Relaxed point defects in AgCuIn2Sn2S8 (C2221)

Each is one defect in a periodic cell, named by the atoms that it adds and removes. Nearby atoms may have rearranged, and its site needn't be the most stable one. Unless it was free, the lattice is the bulk crystal's, which may come from another functional.

S in place of one In atom (Ag4Cu4In7S33Sn8, charge +1), loosely relaxed in r2SCAN+rVV10:
56
Lattice="10.6359 0 0 0 -10.6409 0 5.318 -5.3205 -10.6118" pbc="T T T"
S 14.631 -11.958 -9.372
S 6.684 -14.643 -9.292
Sn 9.268 -14.591 -9.289
In 11.953 -11.943 -9.302
S 12.056 -9.326 -9.284
Sn 14.647 -9.331 -9.284
S 14.711 -6.783 -9.252
In 6.656 -6.646 -9.282
S 9.301 -6.578 -9.332
S 11.855 -14.561 -9.208
S 9.364 -12.062 -9.222
S 6.577 -9.271 -9.15
Cu 10.632 -7.949 -7.972
Cu 5.343 -13.233 -7.914
S 11.922 -12.088 -6.706
S 4.117 -9.245 -6.725
S 6.576 -6.741 -6.686
In 3.996 -6.626 -6.651
Sn 11.988 -3.969 -6.654
S 9.422 -3.898 -6.73
In 9.353 -11.894 -6.605
Sn 6.711 -9.26 -6.577
S 9.313 -9.264 -6.552
S 11.971 -6.592 -6.61
S 3.932 -3.994 -6.62
S 6.697 -11.88 -6.542
Ag 2.67 -10.615 -5.305
Ag 8.021 -5.303 -5.299
S 6.719 -9.32 -3.981
S 11.701 -9.269 -3.982
S 3.879 -6.671 -3.998
Sn 11.949 -6.654 -4.037
S 11.944 -4.06 -4.048
In 4.007 -4.004 -3.99
S 4.1 -12.001 -3.864
Sn 6.682 -11.921 -3.946
S 9.31 -11.838 -3.919
S 9.397 -9.307 -3.929
S 9.358 -6.858 -3.946
S 6.616 -3.831 -3.909
Cu 5.305 -8.033 -2.666
Cu 10.621 -2.686 -2.655
S 9.331 -9.269 -1.573
S 1.176 -6.773 -1.493
Sn 9.248 -6.67 -1.364
S 4.049 -3.887 -1.395
S 6.536 -1.385 -1.407
In 1.321 -9.381 -1.312
S 3.961 -9.367 -1.296
S 6.692 -6.642 -1.341
S 9.306 -4.067 -1.298
In 6.637 -4.004 -1.31
Sn 3.972 -1.353 -1.317
S 1.392 -1.339 -1.322
Ag 2.58 -5.369 -0.07
Ag 7.99 -10.618 -0.003

Ag in place of one S atom (Ag5Cu4In8S31Sn8, charge +1), relaxed in r2SCAN+rVV10:
56
Lattice="10.6359 0 0 0 -10.6409 0 5.318 -5.3205 -10.6118" pbc="T T T"
Ag 13.223 -5.364 -10.601
S 9.296 -6.579 -9.352
S 6.701 -14.648 -9.286
Sn 9.271 -14.611 -9.294
In 11.944 -11.983 -9.29
S 14.596 -11.918 -9.33
S 12.048 -9.33 -9.293
Sn 14.635 -9.313 -9.271
In 6.587 -6.619 -9.298
S 11.839 -14.575 -9.174
S 9.363 -12.071 -9.196
S 6.549 -9.234 -9.209
S 14.663 -6.783 -9.207
Cu 11.056 -7.548 -8.377
Cu 5.297 -13.277 -7.97
Ag 9.547 -9.148 -6.778
S 11.852 -12.053 -6.681
S 4.177 -9.264 -6.728
S 6.591 -6.756 -6.702
S 9.414 -3.974 -6.738
In 9.257 -12.05 -6.591
S 6.636 -11.952 -6.591
Sn 6.773 -9.307 -6.646
In 4.013 -6.649 -6.601
S 11.991 -6.579 -6.572
S 3.908 -4.008 -6.622
Sn 11.98 -3.965 -6.622
Ag 2.691 -10.61 -5.339
Ag 7.992 -5.331 -5.289
Sn 6.601 -11.999 -4.001
S 9.207 -11.971 -3.974
S 6.626 -9.378 -4.013
S 11.816 -9.219 -3.969
S 3.889 -6.661 -3.973
Sn 11.949 -6.683 -3.953
S 11.942 -4.067 -4.033
In 3.965 -4.034 -3.975
S 4.045 -12.045 -3.882
S 9.381 -6.757 -3.873
S 6.55 -3.887 -3.931
In 9.227 -9.379 -3.822
Cu 5.317 -8.018 -2.642
Cu 10.623 -2.698 -2.647
S 6.521 -1.404 -1.454
S 1.209 -6.733 -1.424
S 4.054 -3.882 -1.38
S 3.985 -9.373 -1.285
In 1.33 -9.346 -1.326
S 9.374 -9.202 -1.295
Sn 9.279 -6.659 -1.307
S 6.699 -6.647 -1.313
In 6.638 -4.024 -1.346
S 9.292 -4.042 -1.277
Sn 3.957 -1.354 -1.342
S 1.378 -1.323 -1.327
Ag 2.632 -5.334 -0.009

Ag in place of one S atom (Ag5Cu4In8S31Sn8, charge +3), relaxed in r2SCAN+rVV10:
56
Lattice="10.6359 0 0 0 -10.6409 0 5.318 -5.3205 -10.6118" pbc="T T T"
Ag 8.538 -10.208 -10.066
S 14.608 -11.947 -9.365
S 9.27 -6.659 -9.39
Sn 9.291 -14.714 -9.276
S 6.706 -14.648 -9.311
S 11.995 -9.365 -9.345
Sn 14.548 -9.331 -9.263
S 14.7 -6.814 -9.279
S 11.853 -14.6 -9.245
S 9.392 -12.192 -9.166
In 11.937 -11.981 -9.222
S 6.493 -9.292 -9.168
In 6.634 -6.658 -9.249
Cu 5.316 -13.267 -7.965
Cu 10.549 -8.039 -8.019
S 4.068 -9.274 -6.741
S 6.59 -6.797 -6.667
In 4.02 -6.662 -6.69
S 11.952 -6.652 -6.74
S 3.919 -4.043 -6.707
S 9.427 -3.998 -6.738
Sn 11.984 -3.987 -6.73
S 11.909 -12.113 -6.636
In 9.305 -12.008 -6.604
S 6.634 -11.945 -6.585
S 9.234 -9.358 -6.619
Sn 6.645 -9.336 -6.594
Ag 13.269 -10.587 -5.265
Ag 8.042 -5.39 -5.279
Sn 11.989 -6.69 -4.288
S 11.975 -4.118 -4.072
In 4.032 -4.023 -4.131
Sn 6.625 -11.998 -4.003
S 9.202 -11.922 -4
S 6.646 -9.378 -4.018
In 9.299 -9.315 -3.99
S 3.866 -6.648 -4.008
S 4.073 -12.05 -3.909
S 6.598 -3.907 -3.923
S 11.91 -9.136 -3.817
S 9.491 -6.689 -3.779
Cu 10.549 -2.579 -2.776
Cu 5.214 -8.078 -2.724
S 3.984 -3.896 -1.498
S 9.439 -9.149 -1.353
In 6.584 -4.022 -1.354
S 1.366 -1.387 -1.357
S 6.541 -1.418 -1.443
Sn 3.987 -1.343 -1.379
In 1.329 -9.506 -1.278
S 3.937 -9.374 -1.283
S 6.545 -6.672 -1.346
Sn 8.983 -6.713 -1.298
Ag 1.339 -4.197 -1.331
S 9.348 -4.153 -1.281
Ag 7.992 -10.658 -0.045

Ag in place of one S atom (Ag5Cu4In8S31Sn8, charge -1), relaxed in r2SCAN+rVV10:
56
Lattice="10.6359 0 0 0 -10.6409 0 5.318 -5.3205 -10.6118" pbc="T T T"
Ag 7.989 -10.689 -10.6
S 14.611 -11.899 -9.358
S 6.504 -9.169 -9.37
S 6.715 -14.619 -9.264
In 11.963 -11.913 -9.302
S 12.058 -9.283 -9.305
Sn 14.627 -9.194 -9.29
In 6.652 -6.619 -9.274
S 9.328 -6.547 -9.31
Sn 9.329 -14.593 -9.242
S 11.866 -14.55 -9.16
S 14.68 -6.679 -9.204
S 9.359 -12.052 -9.102
Cu 4.867 -13.698 -8.361
Cu 10.714 -7.91 -7.962
Ag 6.655 -12.245 -7.01
S 3.999 -9.224 -6.764
S 12.03 -12.097 -6.712
Sn 6.684 -9.458 -6.702
S 6.592 -6.862 -6.723
S 9.405 -3.85 -6.682
S 9.379 -9.267 -6.607
In 4.026 -6.664 -6.578
S 11.978 -6.565 -6.572
S 3.932 -4.039 -6.582
Sn 11.998 -3.989 -6.599
In 9.541 -11.824 -6.47
Ag 7.968 -5.357 -5.383
Ag 2.654 -10.582 -5.24
Sn 6.645 -12.059 -4.2
S 6.643 -9.308 -4.011
Sn 11.964 -6.675 -3.968
S 11.993 -4.054 -4.002
S 9.379 -11.944 -3.921
In 9.206 -9.312 -3.949
S 11.833 -9.182 -3.899
S 9.402 -6.671 -3.864
S 3.897 -6.65 -3.941
S 6.537 -4.058 -3.855
In 3.996 -4.024 -3.855
S 3.982 -12.06 -3.828
Cu 5.348 -7.981 -2.587
Cu 10.74 -2.691 -2.602
S 6.545 -1.365 -1.553
S 1.215 -6.699 -1.419
In 1.318 -9.315 -1.331
S 9.366 -9.162 -1.34
S 6.694 -6.613 -1.283
Sn 9.282 -6.633 -1.327
In 6.663 -3.955 -1.327
S 9.305 -4.018 -1.276
S 4.077 -3.837 -1.282
S 1.415 -1.268 -1.281
Sn 4.007 -1.296 -1.323
S 3.983 -9.309 -1.229
Ag 7.882 -10.656 -0.038

Ag in place of one S atom (Ag5Cu4In8S31Sn8, charge -3), loosely relaxed in r2SCAN+rVV10:
56
Lattice="10.6359 0 0 0 -10.6409 0 5.318 -5.3205 -10.6118" pbc="T T T"
Ag 13.345 -15.94 -10.605
Ag 9.131 -9.445 -9.505
S 6.513 -14.69 -9.355
S 9.137 -12.022 -9.445
In 11.867 -12.033 -9.449
In 6.557 -6.713 -9.365
S 9.252 -6.707 -9.378
Sn 9.19 -14.664 -9.336
S 6.543 -9.407 -9.306
S 11.908 -9.356 -9.342
Sn 14.528 -9.374 -9.298
S 11.831 -14.614 -9.224
S 14.472 -11.999 -9.185
S 14.635 -6.801 -9.209
Cu 5.19 -13.379 -8.005
Cu 10.657 -7.921 -7.894
S 11.741 -12.097 -6.861
S 6.542 -6.825 -6.792
In 9.189 -11.995 -6.73
Sn 6.57 -9.355 -6.707
S 4.031 -9.292 -6.666
S 9.193 -9.347 -6.655
S 3.842 -4.054 -6.669
Sn 11.867 -4.03 -6.658
S 9.31 -3.934 -6.694
S 6.569 -11.97 -6.627
In 3.902 -6.691 -6.618
S 11.93 -6.604 -6.486
Ag 13.148 -10.799 -5.347
Ag 7.935 -5.478 -5.303
S 9.245 -11.903 -4.06
S 6.668 -9.379 -4.094
S 4.163 -6.604 -4.057
In 3.993 -4.005 -4.086
S 11.98 -3.859 -4.113
Sn 6.691 -11.966 -4.005
In 9.344 -9.246 -4.019
S 6.593 -3.847 -4.001
S 4.108 -12.027 -3.941
S 11.926 -9.221 -3.915
S 9.444 -6.7 -3.839
Sn 12.113 -6.568 -3.583
Cu 10.547 -2.647 -2.77
Cu 5.383 -8.04 -2.709
S 3.95 -9.389 -1.458
S 4.013 -3.934 -1.472
In 1.299 -9.481 -1.383
S 9.401 -9.246 -1.442
S 6.817 -6.669 -1.382
In 6.659 -4.066 -1.423
S 9.259 -3.935 -1.366
S 1.386 -1.408 -1.367
Sn 3.987 -1.37 -1.397
S 6.54 -1.395 -1.448
Sn 9.605 -6.629 -1.224
Ag 1.756 -6.477 -0.591

Ag in place of one S atom (Ag5Cu4In8S31Sn8, charge -2, atomic moments summing to 0.7 μB), relaxed in r2SCAN+rVV10:
56
Lattice="10.6359 0 0 0 -10.6409 0 5.318 -5.3205 -10.6118" pbc="T T T"
Ag 9.132 -9.456 -9.497
S 6.583 -14.687 -9.357
S 9.138 -12.068 -9.45
In 11.863 -12.021 -9.439
In 6.565 -6.719 -9.363
S 9.259 -6.664 -9.378
Sn 9.207 -14.661 -9.342
S 6.535 -9.407 -9.295
S 11.935 -9.352 -9.345
Sn 14.537 -9.37 -9.308
S 11.798 -14.616 -9.229
S 14.472 -11.965 -9.174
S 14.639 -6.82 -9.217
Cu 5.227 -13.357 -8.015
Cu 10.669 -7.906 -7.915
S 11.743 -12.102 -6.856
S 6.536 -6.824 -6.793
S 9.31 -3.943 -6.751
In 9.197 -11.989 -6.718
S 4.028 -9.293 -6.711
Sn 6.571 -9.349 -6.699
S 9.19 -9.342 -6.678
S 3.852 -4.045 -6.696
Sn 11.882 -4.032 -6.653
S 6.583 -11.958 -6.624
In 3.899 -6.685 -6.618
S 11.927 -6.6 -6.48
Ag 13.159 -10.788 -5.365
Ag 7.945 -5.47 -5.333
S 9.239 -11.905 -4.055
S 6.667 -9.378 -4.09
S 4.153 -6.609 -4.052
In 3.99 -4.015 -4.096
S 11.976 -3.864 -4.109
Sn 6.685 -11.968 -4.004
In 9.347 -9.245 -4.003
S 6.586 -3.853 -4.006
S 4.1 -12.036 -3.943
S 11.927 -9.22 -3.916
S 9.435 -6.7 -3.839
Sn 12.109 -6.568 -3.573
Cu 5.384 -8.038 -2.685
Cu 10.547 -2.644 -2.747
S 6.523 -1.408 -1.452
In 1.29 -9.48 -1.391
S 3.949 -9.388 -1.404
S 9.397 -9.254 -1.411
S 6.816 -6.671 -1.37
In 6.649 -4.072 -1.429
S 4.01 -3.939 -1.448
S 1.382 -1.405 -1.359
Sn 3.976 -1.382 -1.401
S 9.249 -3.933 -1.334
Sn 9.575 -6.639 -1.229
Ag 1.743 -6.468 -0.604
Ag 7.988 -0.014 -0.004

Ag in place of one Sn atom (Ag5Cu4In8S32Sn7, charge -3), relaxed in r2SCAN+rVV10:
56
Lattice="10.6359 0 0 0 -10.6409 0 5.318 -5.3205 -10.6118" pbc="T T T"
Ag 7.945 -10.659 -10.582
Ag 13.226 -5.364 -10.596
S 14.604 -11.907 -9.356
S 6.719 -14.649 -9.299
Sn 9.298 -14.631 -9.288
In 11.937 -11.93 -9.299
S 12.035 -9.316 -9.3
Sn 14.607 -9.294 -9.289
In 6.651 -6.642 -9.299
S 9.293 -6.588 -9.334
S 11.86 -14.564 -9.169
S 9.371 -12.106 -9.2
S 6.525 -9.243 -9.176
S 14.692 -6.765 -9.217
Cu 5.355 -13.213 -8.017
Cu 10.635 -7.933 -7.958
S 11.876 -12.089 -6.727
S 6.673 -11.88 -6.693
S 4.059 -9.258 -6.737
S 6.568 -6.785 -6.734
S 3.939 -3.984 -6.672
S 9.411 -3.971 -6.729
Sn 6.657 -9.354 -6.574
S 9.255 -9.312 -6.643
In 4.007 -6.625 -6.614
S 11.979 -6.587 -6.593
Sn 11.991 -3.962 -6.62
In 9.249 -11.971 -6.538
Ag 13.24 -10.659 -5.287
Ag 7.964 -5.4 -5.285
S 6.67 -9.218 -4.058
Ag 6.672 -11.953 -4.028
S 9.396 -11.945 -3.991
In 9.242 -9.415 -3.957
Sn 11.983 -6.655 -3.978
S 3.905 -6.612 -3.986
S 11.995 -4.066 -4.03
In 4.071 -3.945 -3.992
S 11.871 -9.169 -3.913
S 9.432 -6.735 -3.871
S 6.569 -3.965 -3.909
S 3.977 -12.05 -3.85
Cu 5.33 -7.938 -2.667
Cu 10.713 -2.668 -2.666
S 1.216 -6.719 -1.418
S 4.041 -3.896 -1.356
In 6.649 -3.942 -1.398
S 6.51 -1.406 -1.393
Sn 4.033 -1.349 -1.382
In 1.334 -9.348 -1.333
S 3.997 -9.328 -1.279
S 9.372 -9.194 -1.34
Sn 9.278 -6.656 -1.337
S 6.707 -6.618 -1.294
S 9.337 -4.034 -1.282
S 1.407 -1.319 -1.288

Ag in place of one Sn atom (Ag5Cu4In8S32Sn7, charge -2, atomic moments summing to 0.8 μB), relaxed in r2SCAN+rVV10:
56
Lattice="10.6359 0 0 0 -10.6409 0 5.318 -5.3205 -10.6118" pbc="T T T"
Ag 7.955 -10.648 -10.597
S 9.302 -6.59 -9.352
S 6.717 -14.64 -9.274
Sn 9.299 -14.628 -9.291
In 11.929 -11.933 -9.312
S 14.615 -11.912 -9.348
S 12.03 -9.312 -9.311
Sn 14.609 -9.299 -9.29
In 6.652 -6.639 -9.277
S 11.864 -14.569 -9.196
S 9.36 -12.102 -9.188
S 6.535 -9.255 -9.16
S 14.689 -6.768 -9.224
Cu 5.356 -13.208 -7.959
Cu 10.633 -7.931 -7.954
S 11.893 -12.094 -6.744
S 4.083 -9.259 -6.74
S 6.587 -6.787 -6.698
S 3.929 -4.003 -6.662
S 9.425 -3.973 -6.738
S 6.671 -11.903 -6.597
Sn 6.673 -9.344 -6.581
S 9.262 -9.318 -6.638
In 4.012 -6.634 -6.621
S 11.986 -6.595 -6.592
Sn 11.993 -3.971 -6.641
In 9.292 -11.976 -6.529
Ag 13.232 -10.63 -5.319
Ag 7.963 -5.334 -5.271
Ag 6.62 -11.932 -4.017
S 9.415 -11.943 -3.987
In 9.282 -9.412 -3.961
S 6.658 -9.327 -4.034
Sn 11.971 -6.657 -3.977
S 3.917 -6.614 -3.989
S 11.981 -4.078 -4.037
In 4.039 -3.955 -3.994
S 3.902 -12.064 -3.855
S 11.887 -9.161 -3.905
S 9.403 -6.735 -3.87
S 6.575 -3.846 -3.928
Cu 5.342 -7.977 -2.682
Cu 10.718 -2.679 -2.67
S 6.51 -1.385 -1.477
S 1.218 -6.711 -1.419
In 6.658 -3.95 -1.383
S 4.058 -3.892 -1.366
Sn 3.987 -1.346 -1.39
In 1.334 -9.338 -1.313
S 3.985 -9.335 -1.275
S 9.38 -9.189 -1.344
Sn 9.286 -6.656 -1.338
S 6.705 -6.61 -1.324
S 9.332 -4.043 -1.277
S 1.388 -1.321 -1.266
Ag 7.91 -0.051 -0.025

Ag in place of one In atom (Ag5Cu4In7S32Sn8, charge -2), relaxed in r2SCAN+rVV10:
56
Lattice="10.6359 0 0 0 -10.6409 0 5.318 -5.3205 -10.6118" pbc="T T T"
Ag 13.292 -15.937 -10.587
Ag 7.969 -10.634 -10.605
S 9.293 -6.574 -9.362
S 6.709 -14.642 -9.301
Sn 9.272 -14.6 -9.293
In 11.968 -11.947 -9.298
S 14.622 -11.911 -9.336
S 12.036 -9.319 -9.294
Sn 14.622 -9.316 -9.292
In 6.638 -6.626 -9.3
S 11.845 -14.564 -9.178
S 9.388 -12.082 -9.212
S 6.539 -9.239 -9.182
S 14.695 -6.778 -9.222
Cu 5.322 -13.257 -7.95
Cu 10.61 -7.941 -7.999
S 4.128 -9.243 -6.757
S 9.416 -3.901 -6.753
S 11.938 -12.077 -6.687
S 9.238 -9.32 -6.738
S 6.592 -6.734 -6.691
S 6.665 -11.914 -6.589
In 9.347 -11.886 -6.573
Sn 6.724 -9.278 -6.601
In 4 -6.638 -6.616
S 11.964 -6.593 -6.614
S 3.922 -4.004 -6.642
Sn 11.973 -3.973 -6.626
Ag 2.731 -10.592 -5.286
Ag 8.034 -5.273 -5.284
S 6.577 -9.386 -4.059
S 9.223 -12.054 -3.996
Sn 6.702 -11.949 -3.979
Ag 9.28 -9.369 -3.987
Sn 11.937 -6.711 -3.993
S 3.911 -6.62 -3.99
S 11.99 -4.058 -4.041
In 3.987 -4.013 -3.986
S 4.101 -12.049 -3.88
S 11.927 -9.186 -3.918
S 9.424 -6.67 -3.86
S 6.555 -3.867 -3.919
Cu 5.273 -8.042 -2.678
Cu 10.604 -2.742 -2.675
In 1.28 -9.342 -1.376
S 1.242 -6.701 -1.431
Sn 9.297 -6.709 -1.361
S 4.068 -3.866 -1.375
S 6.547 -1.384 -1.415
S 3.965 -9.36 -1.277
S 9.389 -9.179 -1.32
S 6.688 -6.651 -1.335
S 9.304 -4.066 -1.271
In 6.657 -4.017 -1.333
S 1.39 -1.348 -1.339
Sn 3.977 -1.33 -1.347

Ag in place of one In atom (Ag5Cu4In7S32Sn8, charge -1, atomic moments summing to 0.8 μB), loosely relaxed in r2SCAN+rVV10:
56
Lattice="10.6359 0 0 0 -10.6409 0 5.318 -5.3205 -10.6118" pbc="T T T"
Ag 13.293 -15.944 -10.604
S 9.295 -6.573 -9.354
S 6.712 -14.638 -9.283
Sn 9.276 -14.598 -9.294
In 11.968 -11.948 -9.299
S 14.626 -11.917 -9.338
S 12.038 -9.322 -9.284
Sn 14.619 -9.318 -9.289
In 6.641 -6.623 -9.301
S 11.847 -14.568 -9.189
S 9.385 -12.078 -9.215
S 6.54 -9.244 -9.186
S 14.697 -6.782 -9.232
Cu 10.612 -7.939 -7.985
Cu 5.322 -13.252 -7.939
S 9.416 -3.905 -6.752
S 11.927 -12.082 -6.694
S 9.249 -9.316 -6.712
S 4.121 -9.242 -6.732
S 6.59 -6.747 -6.694
S 6.656 -11.907 -6.581
In 9.335 -11.902 -6.587
Sn 6.72 -9.284 -6.624
In 4.001 -6.629 -6.632
S 11.97 -6.594 -6.604
S 3.923 -4.001 -6.635
Sn 11.976 -3.974 -6.638
Ag 2.679 -10.591 -5.278
Ag 8.023 -5.282 -5.295
Sn 6.715 -11.978 -3.98
S 9.245 -12.029 -3.994
S 6.679 -9.362 -4.028
Ag 9.277 -9.33 -3.997
S 3.899 -6.652 -3.999
Sn 11.928 -6.673 -3.994
In 3.987 -4.01 -3.988
S 11.99 -4.043 -4.048
S 4.11 -12.016 -3.877
S 11.818 -9.204 -3.93
S 9.413 -6.664 -3.861
S 6.557 -3.878 -3.915
Cu 5.308 -8.042 -2.683
Cu 10.608 -2.737 -2.675
S 1.244 -6.719 -1.44
S 4.068 -3.873 -1.383
S 6.544 -1.388 -1.422
In 1.285 -9.351 -1.335
S 3.97 -9.371 -1.298
S 9.385 -9.186 -1.346
Sn 9.3 -6.698 -1.349
S 6.7 -6.646 -1.329
S 9.309 -4.068 -1.27
In 6.657 -4.018 -1.322
S 1.394 -1.344 -1.34
Sn 3.975 -1.342 -1.336
Ag 2.641 -5.322 -0.007

Cu in place of one S atom (Ag4Cu5In8S31Sn8, charge +1), relaxed in r2SCAN+rVV10:
56
Lattice="10.6359 0 0 0 -10.6409 0 5.318 -5.3205 -10.6118" pbc="T T T"
Ag 13.289 -15.924 -10.566
S 14.616 -11.929 -9.35
S 6.706 -14.645 -9.298
Sn 9.29 -14.582 -9.275
S 9.253 -12.043 -9.336
In 11.87 -11.901 -9.264
S 6.609 -9.38 -9.253
S 12.08 -9.293 -9.291
Sn 14.682 -9.316 -9.278
In 6.703 -6.711 -9.273
S 9.349 -6.578 -9.302
S 14.739 -6.777 -9.236
S 11.849 -14.543 -9.148
Cu 5.296 -13.273 -7.966
Cu 10.708 -7.887 -7.872
S 11.848 -12.061 -6.708
In 9.264 -11.923 -6.676
S 4.12 -9.252 -6.743
Sn 6.683 -9.322 -6.662
S 6.593 -6.791 -6.722
In 3.994 -6.604 -6.665
S 9.388 -3.904 -6.728
S 6.632 -11.923 -6.568
S 9.27 -9.296 -6.64
S 3.912 -3.98 -6.609
Sn 11.954 -3.978 -6.586
S 12.005 -6.586 -6.362
Ag 2.706 -10.678 -5.346
Ag 7.964 -5.347 -5.311
Sn 6.686 -11.955 -3.955
S 9.245 -11.884 -4.004
S 6.697 -9.358 -4.03
In 9.347 -9.261 -4.021
S 4.154 -6.618 -4.001
In 4.037 -3.964 -3.956
S 12.032 -3.81 -4.018
S 6.617 -3.854 -3.878
S 4.126 -11.993 -3.831
S 11.971 -9.231 -3.811
S 9.416 -6.652 -3.804
Sn 12.327 -6.779 -3.684
Cu 10.609 -2.536 -2.681
Cu 5.348 -8.097 -2.635
Cu 10.936 -5.155 -2.395
S 9.467 -9.195 -1.371
S 6.574 -1.389 -1.394
In 1.366 -9.524 -1.263
S 3.983 -9.373 -1.262
Sn 9.137 -6.748 -1.276
S 6.663 -6.644 -1.286
In 6.578 -4.006 -1.295
S 9.339 -3.956 -1.279
S 3.995 -3.945 -1.33
S 1.436 -1.396 -1.275
Sn 4.024 -1.389 -1.28
Ag 2.188 -5.743 -0.561

Cu in place of one S atom (Ag4Cu5In8S31Sn8, charge +3), loosely relaxed in r2SCAN+rVV10:
56
Lattice="10.6359 0 0 0 -10.6409 0 5.318 -5.3205 -10.6118" pbc="T T T"
Ag 8.144 -10.577 -10.371
S 14.619 -11.944 -9.354
S 12.034 -9.365 -9.361
S 9.286 -6.656 -9.369
Sn 9.302 -14.7 -9.277
S 6.713 -14.647 -9.31
Sn 14.622 -9.334 -9.281
S 14.727 -6.811 -9.285
S 11.861 -14.594 -9.224
S 9.397 -12.177 -9.196
In 11.96 -11.977 -9.22
In 6.662 -6.653 -9.214
S 6.54 -9.289 -9.135
Cu 5.326 -13.271 -7.954
Cu 10.586 -8.031 -8.007
S 4.073 -9.27 -6.746
In 4.015 -6.662 -6.694
S 11.957 -6.642 -6.722
S 3.926 -4.037 -6.699
S 9.415 -3.972 -6.737
Sn 11.979 -3.977 -6.701
S 11.895 -12.099 -6.638
In 9.291 -11.983 -6.615
S 6.634 -11.949 -6.567
Sn 6.655 -9.332 -6.578
S 9.247 -9.345 -6.616
S 6.585 -6.788 -6.64
Ag 2.641 -10.587 -5.271
Ag 8.037 -5.363 -5.266
Sn 11.994 -6.689 -4.266
In 4.031 -4.024 -4.126
Sn 6.628 -12.003 -3.978
S 9.196 -11.912 -4
S 6.646 -9.384 -3.999
In 9.304 -9.309 -3.994
S 3.87 -6.65 -4.008
S 11.982 -4.113 -4.041
S 4.076 -12.05 -3.897
S 6.597 -3.918 -3.863
S 11.915 -9.144 -3.806
S 9.495 -6.694 -3.793
Cu 10.552 -2.605 -2.866
Cu 5.214 -8.078 -2.716
S 3.819 -3.909 -1.505
S 9.425 -9.144 -1.355
Cu 1.37 -3.873 -1.424
S 6.52 -1.453 -1.413
Sn 3.971 -1.328 -1.36
In 1.307 -9.516 -1.27
S 3.926 -9.367 -1.284
S 6.584 -6.663 -1.345
Sn 9.042 -6.688 -1.298
S 9.636 -4.202 -1.265
In 6.452 -4.05 -1.311
S 1.373 -1.419 -1.34
Ag 7.984 -0.026 -0.036

Cu in place of one S atom (Ag4Cu5In8S31Sn8, charge -1), loosely relaxed in r2SCAN+rVV10:
56
Lattice="10.6359 0 0 0 -10.6409 0 5.318 -5.3205 -10.6118" pbc="T T T"
Ag 13.296 -5.377 -10.563
S 9.251 -12.056 -9.399
S 6.694 -14.638 -9.32
Sn 9.28 -14.593 -9.324
In 11.906 -11.925 -9.341
S 12.025 -9.298 -9.296
Sn 14.625 -9.334 -9.266
In 6.664 -6.701 -9.26
S 9.32 -6.585 -9.314
S 11.841 -14.569 -9.188
S 6.581 -9.375 -9.243
S 14.535 -11.917 -9.115
S 14.717 -6.783 -9.147
Cu 5.286 -13.29 -7.88
Cu 10.681 -7.877 -7.908
S 11.816 -12.068 -6.77
S 9.364 -3.892 -6.774
In 9.26 -11.912 -6.737
S 4.097 -9.265 -6.708
Sn 6.657 -9.324 -6.652
S 9.245 -9.311 -6.675
S 6.582 -6.797 -6.714
S 6.64 -11.928 -6.568
In 3.959 -6.643 -6.579
S 3.898 -4.013 -6.596
Sn 11.937 -3.986 -6.621
S 11.969 -6.576 -6.427
Ag 8.024 -5.383 -5.351
Ag 13.304 -10.757 -5.348
S 9.249 -11.86 -4.059
Sn 6.692 -11.965 -3.957
S 6.68 -9.371 -4.029
In 9.359 -9.244 -4.021
S 4.167 -6.618 -3.998
In 4.033 -4.025 -3.953
S 12.016 -3.789 -4.042
S 4.126 -12.043 -3.854
S 9.446 -6.726 -3.868
S 6.634 -3.86 -3.918
S 11.974 -9.275 -3.848
Sn 12.167 -6.702 -3.643
Cu 10.612 -2.39 -2.719
Cu 5.421 -8.006 -2.604
Cu 11.004 -4.782 -2.17
S 9.454 -9.313 -1.373
S 6.546 -1.424 -1.398
In 1.343 -9.536 -1.321
S 3.993 -9.369 -1.303
S 6.86 -6.655 -1.304
In 6.643 -4.072 -1.332
S 4.017 -3.984 -1.33
S 1.456 -1.403 -1.263
Sn 4.023 -1.417 -1.297
Sn 9.514 -6.766 -1.168
S 9.268 -3.691 -1.222
Ag 2.154 -5.784 -0.527

Cu in place of one S atom (Ag4Cu5In8S31Sn8, charge +2, atomic moments summing to 0.7 μB), loosely relaxed in r2SCAN+rVV10:
56
Lattice="10.6359 0 0 0 -10.6409 0 5.318 -5.3205 -10.6118" pbc="T T T"
Ag 13.325 -15.909 -10.591
Ag 8.234 -10.422 -10.397
S 6.722 -14.647 -9.281
S 14.607 -11.943 -9.323
S 12.058 -9.307 -9.309
S 14.728 -6.806 -9.283
S 9.334 -6.633 -9.323
Sn 9.31 -14.678 -9.25
S 11.869 -14.561 -9.16
S 9.308 -12.151 -9.157
In 11.871 -11.911 -9.193
Sn 14.628 -9.336 -9.248
In 6.682 -6.68 -9.242
S 6.534 -9.307 -9.146
Cu 5.347 -13.251 -7.943
Cu 10.673 -7.956 -7.924
S 11.879 -12.059 -6.668
S 4.108 -9.239 -6.722
S 6.602 -6.781 -6.69
In 4.03 -6.611 -6.717
S 3.951 -3.999 -6.655
S 9.443 -3.958 -6.709
In 9.288 -11.974 -6.57
Sn 6.681 -9.316 -6.596
S 9.277 -9.314 -6.606
Sn 12.004 -3.963 -6.625
S 6.647 -11.916 -6.539
S 12.013 -6.619 -6.522
Ag 2.718 -10.657 -5.325
Ag 7.975 -5.31 -5.327
In 4.096 -3.992 -4.056
S 12.085 -3.674 -4.077
S 6.69 -9.355 -3.995
In 9.346 -9.326 -3.997
Sn 12.293 -6.851 -4.006
S 4.129 -6.633 -4.039
S 4.125 -12.003 -3.852
Sn 6.661 -11.943 -3.936
S 9.222 -11.917 -3.937
S 6.644 -3.836 -3.888
S 11.935 -9.289 -3.812
S 9.185 -6.706 -3.705
Cu 10.629 -5.078 -3.249
Cu 5.297 -8.105 -2.652
Cu 10.6 -2.559 -2.647
S 4.059 -3.89 -1.458
S 6.57 -1.367 -1.383
S 3.956 -9.375 -1.252
S 9.476 -9.165 -1.349
S 9.374 -4.18 -1.304
In 6.631 -3.972 -1.313
S 1.404 -1.423 -1.258
Sn 4.011 -1.37 -1.312
In 1.356 -9.557 -1.248
Sn 8.898 -6.766 -1.227
S 6.476 -6.655 -1.227
